Relaxed structures: P4/mmm MnPd(001) on Fm-3m MgO(100)

1 cell of MnPd(001) on 2 of MgO(100), with [1-10] along [001]; the film is strained by +4.1% and +4.1% in the plane and −4.5% along its normal. The learned potential PET-MAD placed the film on the substrate, for up to three pairs of terminations. DFT then relaxed up to 6 Å on each side of the interface, with the rest of the substrate held and the rest of the film rigid, and the same atoms of each slab alone.

The interface (18 Mg, 8 Mn, 18 O and 8 Pd atoms), relaxed in r2SCAN+rVV10:
52
Lattice="2.9591 2.9591 0 -2.9591 2.9591 0 0 0 44.8" pbc="T T F"
O 1.477 1.479 6.989
Mg -0.003 2.959 7.005
Mg 2.956 2.959 7.005
O 1.477 4.438 6.989
Mg 1.477 1.479 9.093
O -0.003 2.958 9.112
O 2.956 2.959 9.112
Mg 1.477 4.439 9.093
O 1.478 1.479 11.205
Mg -0.002 2.959 11.187
Mg 2.957 2.959 11.187
O 1.478 4.438 11.205
O 0 0 13.287
Mg -1.48 1.48 13.287
Mg 1.48 1.48 13.287
O 0 2.959 13.287
Mg 0 0 15.38
O -1.48 1.48 15.38
O 1.48 1.48 15.38
Mg 0 2.959 15.38
O 0 0 17.472
Mg -1.48 1.48 17.472
Mg 1.48 1.48 17.472
O 0 2.959 17.472
O -1.479 1.48 19.561
Mg -2.958 2.959 19.557
Mg 0.001 2.959 19.557
O -1.479 4.439 19.561
Mg -1.478 1.479 21.641
Mg -1.478 4.438 21.641
O -2.958 2.959 21.652
O 0.001 2.959 21.652
O -1.477 1.479 23.726
O -1.477 4.438 23.726
Mg -2.957 2.959 23.758
Mg 0.002 2.959 23.758
Mn -1.478 1.478 25.944
Mn -1.478 4.437 25.944
Pd -2.957 2.957 27.547
Pd 0.002 2.957 27.547
Mn -1.478 1.478 29.286
Mn -1.478 4.437 29.286
Pd -2.957 2.957 30.992
Pd 0.002 2.957 30.992
Mn -1.478 1.478 32.71
Mn -1.478 4.437 32.71
Pd -2.957 2.957 34.428
Pd 0.002 2.957 34.428
Mn -1.478 1.478 36.146
Mn -1.478 4.437 36.146
Pd -2.957 2.957 37.864
Pd 0.002 2.957 37.864

The strained slab of P4/mmm MnPd(001) alone (8 Mn and 8 Pd atoms), relaxed in r2SCAN+rVV10:
16
Lattice="2.9591 2.9591 0 -2.9591 2.9591 0 0 0 25.6" pbc="T T F"
Mn -1.478 1.477 6.766
Mn -1.478 4.436 6.766
Pd -2.957 2.957 8.456
Pd 0.002 2.957 8.456
Mn -1.477 1.477 10.222
Mn -1.478 4.436 10.222
Pd -2.957 2.956 11.941
Pd 0.002 2.957 11.941
Mn -1.477 1.477 13.659
Mn -1.477 4.436 13.659
Pd -2.957 2.956 15.377
Pd 0.002 2.957 15.377
Mn -1.477 1.477 17.095
Mn -1.477 4.436 17.095
Pd -2.957 2.956 18.813
Pd 0.002 2.957 18.813
